Relaxed structures from a DFT study of F at the coincidence interface of Mo(110) with Ta-terminated WC-type TaN(0001)

They can include metastable forms and reference structures, such as a clean host or a free molecule. Learned potentials proposed many of the starting structures, and made any amorphous part.

A periodic cell (FMo90N42Ta56), relaxed in r2SCAN with the first 43 atoms held:
189
Lattice="0 7.7175 0 -13.6428 0 0 -0.8689 -1.413 24.5561" pbc="T T T"
Mo -1.758 2.197 0.004
N -2.921 0.584 20.647
N -0.978 2.755 20.648
N -3.889 3.339 20.65
N -1.952 5.534 20.647
N -7.773 -1.166 20.66
N -10.701 -0.664 20.681
N -13.643 -0.034 20.654
N -5.828 1.098 20.654
N -8.746 1.564 20.668
N -11.68 2.104 20.679
N -6.8 3.826 20.656
N -9.723 4.302 20.677
N -12.662 4.89 20.669
N -4.857 6.083 20.653
Ta -3.247 -0.994 22.13
Ta -6.16 -0.54 22.134
Ta -9.056 -0.163 22.14
Ta -11.999 0.39 22.127
Ta -1.297 1.133 22.113
Ta -4.219 1.757 22.135
Ta -7.124 2.152 22.134
Ta -10.029 2.562 22.143
Ta -12.984 3.204 22.12
Ta -2.275 3.939 22.121
Ta -5.192 4.478 22.135
Ta -8.088 4.849 22.136
Ta -11.01 5.319 22.138
Ta -13.963 6.031 22.116
Mo -5.319 0.777 24.472
Mo -13.533 0.854 24.507
Mo -8.064 0.914 24.455
Mo -10.793 0.975 24.521
Mo -3.522 3.332 24.538
Mo -14.448 3.413 24.513
Mo -6.231 3.389 24.458
Mo -11.696 3.512 24.545
Mo -8.98 3.528 24.464
Mo -4.416 5.9 24.501
Mo -12.614 6.034 24.532
Mo -7.147 6.01 24.453
Mo -1.721 5.962 24.546
Mo -9.89 6.125 24.488
Mo -8.104 1.02 2.14
Mo -5.39 0.99 2.131
Mo -6.294 3.574 2.126
Mo -4.485 6.128 2.145
Mo -7.199 6.157 2.129
Mo -13.564 0.995 2.211
Mo -10.836 1.023 2.176
Mo -2.663 0.974 2.173
Mo -3.575 3.549 2.161
Mo -11.749 3.589 2.194
Mo -9.011 3.595 2.154
Mo -0.831 3.556 2.196
Mo -1.745 6.121 2.181
Mo -12.658 6.151 2.211
Mo -9.92 6.171 2.163
Mo -12.654 2.297 4.392
Mo -9.919 2.303 4.39
Mo -7.21 2.299 4.374
Mo -4.491 2.289 4.373
Mo -1.759 2.293 4.392
Mo -13.574 4.871 4.393
Mo -10.828 4.874 4.398
Mo -8.112 4.876 4.38
Mo -5.401 4.866 4.37
Mo -2.672 4.862 4.382
Mo -11.738 7.444 4.396
Mo -6.306 7.442 4.372
Mo -3.581 7.431 4.376
Mo -0.847 7.441 4.395
Mo -9.016 7.45 4.384
Mo -13.57 1.021 6.602
Mo -10.832 1.03 6.626
Mo -8.115 1.02 6.635
Mo -5.406 1.011 6.615
Mo -2.681 1.016 6.601
Mo -11.738 3.61 6.607
Mo -9.017 3.593 6.635
Mo -6.309 3.585 6.626
Mo -3.593 3.589 6.597
Mo -0.846 3.594 6.598
Mo -12.652 6.173 6.61
Mo -9.923 6.177 6.634
Mo -7.212 6.16 6.63
Mo -4.497 6.156 6.609
Mo -1.761 6.163 6.606
Mo -3.59 -0.279 8.811
Mo -11.743 -0.231 8.839
Mo -0.85 -0.244 8.793
Mo -4.5 2.284 8.829
Mo -1.778 2.316 8.769
Mo -12.656 2.356 8.803
Mo -13.573 4.912 8.805
Mo -10.82 4.903 8.839
Mo -5.409 4.858 8.845
Mo -2.674 4.867 8.81
Mo -9.02 -0.252 8.884
Mo -6.311 -0.281 8.866
Mo -9.918 2.336 8.87
Mo -7.211 2.3 8.882
Mo -8.117 4.887 8.887
Mo -13.566 1.272 10.887
Mo -12.641 6.15 10.942
Mo -2.711 0.967 11.012
Mo -3.604 3.496 11.013
Mo -11.737 3.733 11.045
Mo -4.499 6.057 11.039
Mo -1.862 6.095 11.001
Mo -5.384 0.909 11.084
Mo -8.108 1.03 11.127
Mo -10.841 1.149 11.082
Mo -6.285 3.511 11.11
Mo -0.881 3.623 11.054
Mo -9.022 3.653 11.12
Mo -7.202 6.125 11.124
Mo -9.945 6.275 11.117
F -13.584 -0.222 12.412
Ta -10.998 5.299 13.445
Ta -6.16 -0.498 13.456
Ta -9.047 -0.127 13.461
Ta -11.913 0.361 13.52
Ta -1.331 1.095 13.498
Ta -4.217 1.756 13.459
Ta -7.128 2.199 13.46
Ta -10.013 2.589 13.451
Ta -12.959 3.123 13.455
Ta -2.283 3.866 13.478
Ta -5.196 4.501 13.455
Ta -8.092 4.893 13.459
Ta -3.252 6.692 13.453
Ta -13.974 5.846 13.553
N -10.675 -0.662 14.938
N -2.916 0.576 14.939
N -5.826 1.109 14.941
N -8.734 1.579 14.937
N -11.653 2.068 14.916
N -0.977 2.708 14.944
N -6.797 3.841 14.94
N -9.715 4.309 14.929
N -12.65 4.829 14.933
N -4.855 6.084 14.942
N -7.765 6.567 14.941
N -13.633 -0.087 14.951
N -3.897 3.331 14.95
N -1.941 5.487 14.956
Ta -6.155 -0.571 16.355
Ta -9.073 -0.07 16.359
Ta -12.001 0.462 16.367
Ta -1.286 1.061 16.363
Ta -4.214 1.647 16.357
Ta -7.13 2.17 16.356
Ta -10.049 2.674 16.355
Ta -12.977 3.224 16.359
Ta -2.265 3.833 16.364
Ta -5.185 4.401 16.356
Ta -8.103 4.909 16.356
Ta -11.026 5.422 16.356
Ta -13.952 6 16.375
Ta -3.237 6.604 16.356
N -10.7 -0.633 17.804
N -13.629 -0.052 17.802
N -2.913 0.539 17.798
N -5.832 1.081 17.799
N -8.752 1.589 17.802
N -11.676 2.13 17.802
N -0.961 2.72 17.799
N -3.887 3.299 17.799
N -6.805 3.824 17.8
N -9.728 4.335 17.8
N -12.65 4.891 17.801
N -1.939 5.491 17.802
N -4.858 6.052 17.797
N -7.777 6.564 17.801
Ta -3.24 -1.105 19.239
Ta -6.159 -0.574 19.241
Ta -9.081 -0.073 19.247
Ta -12.005 0.477 19.247
Ta -1.29 1.079 19.238
Ta -4.214 1.651 19.24
Ta -7.133 2.165 19.242
Ta -10.056 2.674 19.248
Ta -12.98 3.248 19.244
Ta -2.266 3.849 19.239
Ta -5.187 4.401 19.24
Ta -8.107 4.903 19.244
Ta -11.031 5.429 19.248
Ta -13.957 6.023 19.244

A periodic cell (FMo89N42Ta56), relaxed in r2SCAN with the first 43 atoms held:
188
Lattice="0 7.7175 0 -13.6428 0 0 -0.8689 -1.413 24.5561" pbc="T T T"
Mo -1.758 2.197 0.004
N -2.921 0.584 20.647
N -0.978 2.755 20.648
N -3.889 3.339 20.65
N -1.952 5.534 20.647
N -7.773 -1.166 20.66
N -10.701 -0.664 20.681
N -13.643 -0.034 20.654
N -5.828 1.098 20.654
N -8.746 1.564 20.668
N -11.68 2.104 20.679
N -6.8 3.826 20.656
N -9.723 4.302 20.677
N -12.662 4.89 20.669
N -4.857 6.083 20.653
Ta -3.247 -0.994 22.13
Ta -6.16 -0.54 22.134
Ta -9.056 -0.163 22.14
Ta -11.999 0.39 22.127
Ta -1.297 1.133 22.113
Ta -4.219 1.757 22.135
Ta -7.124 2.152 22.134
Ta -10.029 2.562 22.143
Ta -12.984 3.204 22.12
Ta -2.275 3.939 22.121
Ta -5.192 4.478 22.135
Ta -8.088 4.849 22.136
Ta -11.01 5.319 22.138
Ta -13.963 6.031 22.116
Mo -5.319 0.777 24.472
Mo -13.533 0.854 24.507
Mo -8.064 0.914 24.455
Mo -10.793 0.975 24.521
Mo -3.522 3.332 24.538
Mo -14.448 3.413 24.513
Mo -6.231 3.389 24.458
Mo -11.696 3.512 24.545
Mo -8.98 3.528 24.464
Mo -4.416 5.9 24.501
Mo -12.614 6.034 24.532
Mo -7.147 6.01 24.453
Mo -1.721 5.962 24.546
Mo -9.89 6.125 24.488
Mo -8.1 0.997 2.147
Mo -5.383 0.968 2.142
Mo -6.29 3.552 2.134
Mo -7.194 6.134 2.14
Mo -13.562 0.969 2.219
Mo -10.834 0.999 2.183
Mo -2.656 0.951 2.18
Mo -3.571 3.526 2.17
Mo -0.828 3.531 2.204
Mo -11.748 3.565 2.202
Mo -9.007 3.572 2.159
Mo -12.657 6.127 2.216
Mo -9.919 6.145 2.173
Mo -4.479 6.104 2.153
Mo -1.742 6.097 2.191
Mo -4.48 2.242 4.386
Mo -1.75 2.246 4.412
Mo -12.647 2.252 4.41
Mo -9.916 2.261 4.404
Mo -7.198 2.255 4.388
Mo -13.566 4.824 4.411
Mo -10.823 4.831 4.406
Mo -8.102 4.831 4.393
Mo -5.384 4.816 4.392
Mo -2.66 4.814 4.404
Mo -11.735 7.401 4.413
Mo -9.008 7.408 4.399
Mo -6.295 7.397 4.386
Mo -3.569 7.384 4.394
Mo -0.839 7.393 4.412
Mo -13.563 0.943 6.631
Mo -5.376 0.941 6.642
Mo -2.658 0.943 6.626
Mo -10.824 0.958 6.644
Mo -8.103 0.958 6.646
Mo -11.741 3.532 6.64
Mo -9.01 3.532 6.644
Mo -3.561 3.519 6.64
Mo -0.832 3.519 6.625
Mo -12.646 6.095 6.63
Mo -9.917 6.106 6.647
Mo -7.198 6.096 6.647
Mo -4.478 6.088 6.633
Mo -1.748 6.087 6.63
Mo -6.289 3.52 6.65
Mo -0.829 -0.362 8.843
Mo -12.646 2.246 8.826
Mo -1.727 2.195 8.829
Mo -13.588 4.825 8.839
Mo -6.289 -0.356 8.875
Mo -3.537 -0.413 8.86
Mo -11.744 -0.31 8.858
Mo -9.002 -0.329 8.899
Mo -7.196 2.221 8.895
Mo -4.474 2.178 8.857
Mo -9.908 2.26 8.881
Mo -10.821 4.825 8.858
Mo -8.099 4.813 8.903
Mo -5.374 4.763 8.872
Mo -2.645 4.754 8.86
Mo -2.655 0.787 11.027
Mo -3.566 3.327 11.028
Mo -0.872 3.384 11.03
Mo -11.753 3.612 11.04
Mo -4.487 5.952 11.025
Mo -12.608 6.154 11.029
Mo -5.34 0.818 11.098
Mo -13.583 0.95 11.082
Mo -8.087 0.966 11.13
Mo -10.825 1.08 11.073
Mo -6.264 3.426 11.124
Mo -9.01 3.601 11.125
Mo -7.146 6.056 11.133
Mo -9.945 6.207 11.107
F -1.904 5.626 12.218
Ta -9.069 -0.13 13.449
Ta -10.037 2.598 13.446
Ta -5.199 4.496 13.433
Ta -6.172 -0.517 13.46
Ta -11.987 0.413 13.461
Ta -1.32 1.174 13.476
Ta -4.244 1.766 13.462
Ta -7.138 2.181 13.456
Ta -12.995 3.231 13.45
Ta -2.296 3.897 13.513
Ta -8.098 4.883 13.454
Ta -11.013 5.342 13.453
Ta -13.928 6.09 13.471
Ta -3.273 6.756 13.456
N -10.702 -0.639 14.915
N -13.635 -0.023 14.924
N -2.94 0.593 14.938
N -5.839 1.115 14.941
N -8.755 1.588 14.926
N -11.687 2.129 14.909
N -0.988 2.773 14.95
N -3.892 3.343 14.942
N -6.806 3.845 14.935
N -9.73 4.326 14.919
N -12.671 4.926 14.904
N -1.966 5.546 14.928
N -4.862 6.107 14.925
N -7.779 6.573 14.931
Ta -9.088 -0.054 16.349
Ta -12.011 0.501 16.348
Ta -10.065 2.695 16.346
Ta -12.989 3.273 16.345
Ta -5.193 4.416 16.347
Ta -11.037 5.453 16.347
Ta -13.964 6.044 16.346
Ta -3.249 6.629 16.349
Ta -6.168 -0.559 16.352
Ta -1.298 1.096 16.354
Ta -4.224 1.664 16.357
Ta -7.142 2.181 16.352
Ta -2.272 3.868 16.361
Ta -8.114 4.919 16.35
N -10.711 -0.611 17.795
N -13.636 -0.028 17.791
N -2.919 0.557 17.793
N -5.839 1.09 17.796
N -8.762 1.601 17.796
N -11.687 2.153 17.792
N -0.967 2.744 17.793
N -3.893 3.314 17.795
N -6.811 3.833 17.794
N -9.736 4.35 17.795
N -12.662 4.92 17.791
N -1.943 5.515 17.792
N -4.865 6.063 17.793
N -7.786 6.574 17.796
Ta -3.243 -1.096 19.235
Ta -6.164 -0.569 19.239
Ta -9.086 -0.066 19.242
Ta -12.01 0.489 19.24
Ta -1.293 1.091 19.234
Ta -4.217 1.659 19.238
Ta -7.137 2.17 19.24
Ta -10.061 2.683 19.244
Ta -12.985 3.262 19.237
Ta -2.269 3.86 19.236
Ta -5.19 4.407 19.237
Ta -8.111 4.909 19.241
Ta -11.036 5.44 19.243
Ta -13.961 6.036 19.235

A periodic cell (FMo90N42Ta56), relaxed in r2SCAN with the first 43 atoms held:
189
Lattice="0 7.7175 0 -13.6428 0 0 -0.8689 -1.413 24.5561" pbc="T T T"
Mo -1.758 2.197 0.004
N -2.921 0.584 20.647
N -0.978 2.755 20.648
N -3.889 3.339 20.65
N -1.952 5.534 20.647
N -7.773 -1.166 20.66
N -10.701 -0.664 20.681
N -13.643 -0.034 20.654
N -5.828 1.098 20.654
N -8.746 1.564 20.668
N -11.68 2.104 20.679
N -6.8 3.826 20.656
N -9.723 4.302 20.677
N -12.662 4.89 20.669
N -4.857 6.083 20.653
Ta -3.247 -0.994 22.13
Ta -6.16 -0.54 22.134
Ta -9.056 -0.163 22.14
Ta -11.999 0.39 22.127
Ta -1.297 1.133 22.113
Ta -4.219 1.757 22.135
Ta -7.124 2.152 22.134
Ta -10.029 2.562 22.143
Ta -12.984 3.204 22.12
Ta -2.275 3.939 22.121
Ta -5.192 4.478 22.135
Ta -8.088 4.849 22.136
Ta -11.01 5.319 22.138
Ta -13.963 6.031 22.116
Mo -5.319 0.777 24.472
Mo -13.533 0.854 24.507
Mo -8.064 0.914 24.455
Mo -10.793 0.975 24.521
Mo -3.522 3.332 24.538
Mo -14.448 3.413 24.513
Mo -6.231 3.389 24.458
Mo -11.696 3.512 24.545
Mo -8.98 3.528 24.464
Mo -4.416 5.9 24.501
Mo -12.614 6.034 24.532
Mo -7.147 6.01 24.453
Mo -1.721 5.962 24.546
Mo -9.89 6.125 24.488
Mo -8.101 1.014 2.144
Mo -5.387 0.985 2.136
Mo -6.292 3.568 2.13
Mo -4.481 6.123 2.149
Mo -7.196 6.152 2.135
Mo -13.562 0.988 2.214
Mo -10.834 1.018 2.181
Mo -2.658 0.968 2.177
Mo -3.573 3.543 2.165
Mo -0.828 3.549 2.199
Mo -11.747 3.582 2.198
Mo -9.008 3.59 2.157
Mo -12.656 6.145 2.214
Mo -1.743 6.114 2.186
Mo -9.919 6.164 2.167
Mo -12.65 2.285 4.402
Mo -9.918 2.292 4.398
Mo -7.205 2.288 4.381
Mo -4.485 2.276 4.379
Mo -1.754 2.279 4.399
Mo -2.663 4.848 4.391
Mo -13.567 4.857 4.402
Mo -10.823 4.861 4.402
Mo -8.107 4.864 4.385
Mo -5.394 4.853 4.38
Mo -11.734 7.429 4.403
Mo -9.011 7.438 4.393
Mo -6.301 7.431 4.379
Mo -3.577 7.418 4.384
Mo -0.841 7.428 4.403
Mo -13.555 1.001 6.615
Mo -10.826 1.011 6.634
Mo -8.11 1.001 6.642
Mo -5.393 0.988 6.631
Mo -2.665 0.999 6.61
Mo -11.738 3.583 6.627
Mo -9.015 3.579 6.643
Mo -6.302 3.568 6.636
Mo -3.581 3.568 6.609
Mo -0.833 3.573 6.617
Mo -7.205 6.144 6.64
Mo -4.489 6.136 6.615
Mo -1.752 6.146 6.614
Mo -12.645 6.15 6.621
Mo -9.921 6.156 6.641
Mo -0.829 -0.277 8.798
Mo -12.646 2.311 8.832
Mo -4.489 2.252 8.832
Mo -1.747 2.279 8.795
Mo -2.656 4.847 8.815
Mo -13.57 4.881 8.822
Mo -11.735 -0.255 8.852
Mo -9.016 -0.266 8.891
Mo -6.302 -0.309 8.879
Mo -3.567 -0.31 8.85
Mo -9.92 2.314 8.876
Mo -7.208 2.28 8.885
Mo -5.392 4.838 8.854
Mo -10.825 4.888 8.866
Mo -8.11 4.865 8.89
Mo -2.662 0.872 10.992
Mo -13.556 1.071 11.033
Mo -3.61 3.521 10.963
Mo -0.8 3.616 11.016
Mo -12.641 6.252 11.029
Mo -5.377 0.883 11.094
Mo -8.113 1.01 11.124
Mo -10.841 1.138 11.097
Mo -6.287 3.487 11.11
Mo -9.017 3.638 11.127
Mo -11.738 3.706 11.054
Mo -4.469 6.006 11.083
Mo -7.19 6.106 11.12
Mo -1.741 6.118 11.069
Mo -9.932 6.253 11.118
F -2.576 2.245 12.905
Ta -2.299 4.201 13.422
Ta -10.981 5.298 13.446
Ta -6.207 -0.54 13.464
Ta -9.067 -0.133 13.464
Ta -11.929 0.344 13.458
Ta -1.109 0.933 13.494
Ta -4.451 1.721 13.48
Ta -7.181 2.201 13.462
Ta -10.031 2.581 13.454
Ta -12.983 3.131 13.459
Ta -5.205 4.498 13.453
Ta -8.098 4.889 13.464
Ta -13.892 5.965 13.482
Ta -3.297 6.798 13.457
N -10.68 -0.674 14.933
N -5.858 1.107 14.95
N -8.756 1.576 14.946
N -11.662 2.086 14.909
N -0.943 2.72 14.923
N -3.913 3.365 14.939
N -6.817 3.843 14.945
N -9.719 4.309 14.934
N -12.632 4.855 14.921
N -4.876 6.099 14.941
N -13.599 -0.075 14.955
N -2.928 0.566 14.97
N -1.944 5.545 14.959
N -7.783 6.564 14.951
Ta -12.977 3.239 16.346
Ta -2.263 3.844 16.333
Ta -6.17 -0.568 16.362
Ta -9.081 -0.068 16.363
Ta -11.994 0.471 16.358
Ta -1.287 1.077 16.352
Ta -4.216 1.662 16.353
Ta -7.145 2.174 16.364
Ta -10.058 2.677 16.357
Ta -5.192 4.409 16.352
Ta -8.112 4.908 16.361
Ta -11.028 5.426 16.355
Ta -13.946 6.014 16.36
Ta -3.244 6.622 16.358
N -10.704 -0.628 17.804
N -13.628 -0.044 17.797
N -2.914 0.552 17.793
N -5.836 1.085 17.801
N -8.758 1.591 17.806
N -11.68 2.134 17.798
N -0.965 2.729 17.786
N -3.886 3.307 17.789
N -6.809 3.825 17.802
N -9.732 4.336 17.805
N -12.655 4.9 17.797
N -1.937 5.498 17.789
N -4.863 6.057 17.798
N -7.783 6.565 17.806
Ta -3.241 -1.101 19.236
Ta -6.161 -0.572 19.242
Ta -9.084 -0.072 19.249
Ta -12.008 0.48 19.244
Ta -1.291 1.084 19.232
Ta -4.215 1.655 19.236
Ta -7.135 2.166 19.244
Ta -10.059 2.676 19.249
Ta -12.983 3.252 19.238
Ta -2.266 3.854 19.228
Ta -5.187 4.403 19.239
Ta -8.109 4.904 19.246
Ta -11.034 5.432 19.247
Ta -13.958 6.027 19.238

A slab (FMo90N42Ta56), relaxed in r2SCAN with the first 43 atoms held:
189
Lattice="0 7.7175 0 -13.6428 0 0 0 0 35.09" pbc="T T F"
N -2.921 0.584 13.675
N -5.828 1.098 13.682
N -8.746 1.564 13.696
N -11.68 2.104 13.707
N -0.978 2.755 13.675
N -3.889 3.339 13.678
N -6.8 3.826 13.684
N -9.723 4.302 13.704
N -12.662 4.89 13.697
N -1.952 5.534 13.675
N -4.857 6.083 13.681
N -7.773 6.551 13.688
N -10.701 7.053 13.709
N 0 7.683 13.682
Ta -1.297 1.133 15.141
Ta -12.984 3.204 15.148
Ta -2.275 3.939 15.149
Ta -0.32 6.031 15.143
Ta -11.999 0.39 15.154
Ta -4.219 1.757 15.163
Ta -7.124 2.152 15.162
Ta -10.029 2.562 15.171
Ta -5.192 4.478 15.163
Ta -8.088 4.849 15.164
Ta -11.01 5.319 15.166
Ta -3.247 6.723 15.158
Ta -6.16 7.177 15.162
Ta -9.056 7.554 15.168
Mo -5.319 0.777 17.499
Mo -13.533 0.854 17.535
Mo -8.064 0.914 17.482
Mo -10.793 0.975 17.549
Mo -6.231 3.389 17.485
Mo -0.805 3.413 17.541
Mo -8.98 3.528 17.492
Mo -4.416 5.9 17.528
Mo -7.147 6.01 17.481
Mo -9.89 6.125 17.516
Mo -2.626 0.784 17.587
Mo -3.522 3.332 17.566
Mo -11.696 3.512 17.573
Mo -12.614 6.034 17.56
Mo -1.721 5.962 17.573
F -8.747 1.618 5.161
Ta -12.039 0.504 6.51
Ta -1.289 1.077 6.501
Ta -4.212 1.625 6.505
Ta -7.094 2.182 6.501
Ta -10.092 2.744 6.507
Ta -12.973 3.271 6.508
Ta -2.258 3.831 6.498
Ta -5.184 4.371 6.506
Ta -8.103 4.956 6.515
Ta -11.028 5.472 6.515
Ta -0.312 6.027 6.504
Ta -3.228 6.585 6.5
Ta -6.13 7.113 6.507
Ta -9.097 7.638 6.508
N -8.759 1.612 7.942
N -2.908 0.525 7.968
N -5.828 1.076 7.965
N -11.684 2.173 7.97
N -0.964 2.726 7.97
N -3.883 3.28 7.97
N -6.798 3.818 7.966
N -9.743 4.366 7.972
N -12.659 4.923 7.976
N -1.936 5.485 7.971
N -4.86 6.037 7.97
N -7.792 6.567 7.97
N -10.704 7.118 7.971
N -13.627 7.685 7.972
Ta -12.004 0.507 9.383
Ta -1.288 1.071 9.378
Ta -4.211 1.627 9.379
Ta -7.135 2.164 9.377
Ta -10.06 2.707 9.382
Ta -12.983 3.268 9.384
Ta -2.263 3.831 9.377
Ta -5.185 4.379 9.381
Ta -8.113 4.911 9.385
Ta -11.035 5.463 9.39
Ta -0.314 6.028 9.381
Ta -3.237 6.589 9.377
Ta -6.164 7.133 9.379
Ta -9.086 7.669 9.381
N -2.913 0.534 10.819
N -5.836 1.074 10.822
N -8.758 1.601 10.825
N -11.681 2.153 10.83
N -0.964 2.729 10.821
N -3.887 3.29 10.82
N -6.809 3.82 10.824
N -9.733 4.352 10.833
N -12.658 4.916 10.829
N -1.939 5.492 10.82
N -4.862 6.043 10.82
N -7.785 6.569 10.826
N -10.706 7.111 10.832
N -13.631 7.682 10.823
Ta -12.009 0.488 12.272
Ta -1.292 1.084 12.262
Ta -4.215 1.649 12.266
Ta -7.134 2.165 12.269
Ta -10.059 2.682 12.277
Ta -12.984 3.258 12.27
Ta -2.267 3.85 12.263
Ta -5.188 4.398 12.267
Ta -8.109 4.906 12.273
Ta -11.034 5.44 12.277
Ta -0.317 6.031 12.266
Ta -3.241 6.611 12.264
Ta -6.161 7.141 12.268
Ta -9.083 7.65 12.274
Mo -4.438 2.123 19.746
Mo -9.881 2.171 19.735
Mo -7.159 2.151 19.709
Mo -10.794 4.744 19.747
Mo -8.066 4.734 19.712
Mo -5.346 4.703 19.73
Mo -8.973 7.313 19.721
Mo -6.253 7.284 19.715
Mo -1.698 2.127 19.784
Mo -12.623 2.162 19.781
Mo -13.531 4.723 19.797
Mo -2.61 4.693 19.769
Mo -11.71 7.315 19.761
Mo -3.526 7.265 19.759
Mo -0.792 7.283 19.798
Mo -5.352 0.849 21.962
Mo -13.527 0.857 21.991
Mo -10.795 0.866 21.975
Mo -8.074 0.862 21.955
Mo -2.625 0.852 21.989
Mo -11.702 3.434 21.983
Mo -8.981 3.438 21.959
Mo -6.26 3.426 21.956
Mo -3.534 3.42 21.981
Mo -0.8 3.429 21.993
Mo -12.612 6.004 21.989
Mo -9.888 6.013 21.967
Mo -7.168 6.003 21.954
Mo -4.443 5.992 21.971
Mo -1.714 6.001 21.993
Mo -12.62 2.141 24.214
Mo -9.89 2.142 24.204
Mo -7.166 2.143 24.198
Mo -4.442 2.143 24.204
Mo -1.71 2.141 24.215
Mo -13.53 4.714 24.214
Mo -10.8 4.714 24.209
Mo -8.073 4.715 24.198
Mo -5.351 4.716 24.201
Mo -2.621 4.714 24.213
Mo -11.71 7.287 24.212
Mo -8.981 7.287 24.2
Mo -6.259 7.288 24.199
Mo -3.532 7.287 24.209
Mo -0.798 7.286 24.215
Mo -10.8 0.852 26.448
Mo -8.076 0.853 26.441
Mo -5.352 0.852 26.443
Mo -2.625 0.853 26.449
Mo -11.71 3.425 26.45
Mo -8.984 3.426 26.443
Mo -6.26 3.425 26.441
Mo -3.535 3.425 26.447
Mo -9.892 5.998 26.445
Mo -7.168 5.998 26.44
Mo -4.444 5.997 26.445
Mo -13.533 0.852 26.453
Mo -0.802 3.425 26.452
Mo -12.622 5.998 26.452
Mo -1.713 5.998 26.451
Mo -12.625 2.135 28.574
Mo -9.893 2.134 28.573
Mo -7.168 2.138 28.57
Mo -4.442 2.143 28.573
Mo -1.712 2.141 28.575
Mo -13.535 4.71 28.575
Mo -10.803 4.706 28.573
Mo -8.076 4.708 28.571
Mo -5.351 4.715 28.572
Mo -2.622 4.715 28.575
Mo -11.713 7.279 28.574
Mo -8.984 7.279 28.572
Mo -6.26 7.285 28.571
Mo -3.532 7.288 28.574
Mo -0.802 7.284 28.575
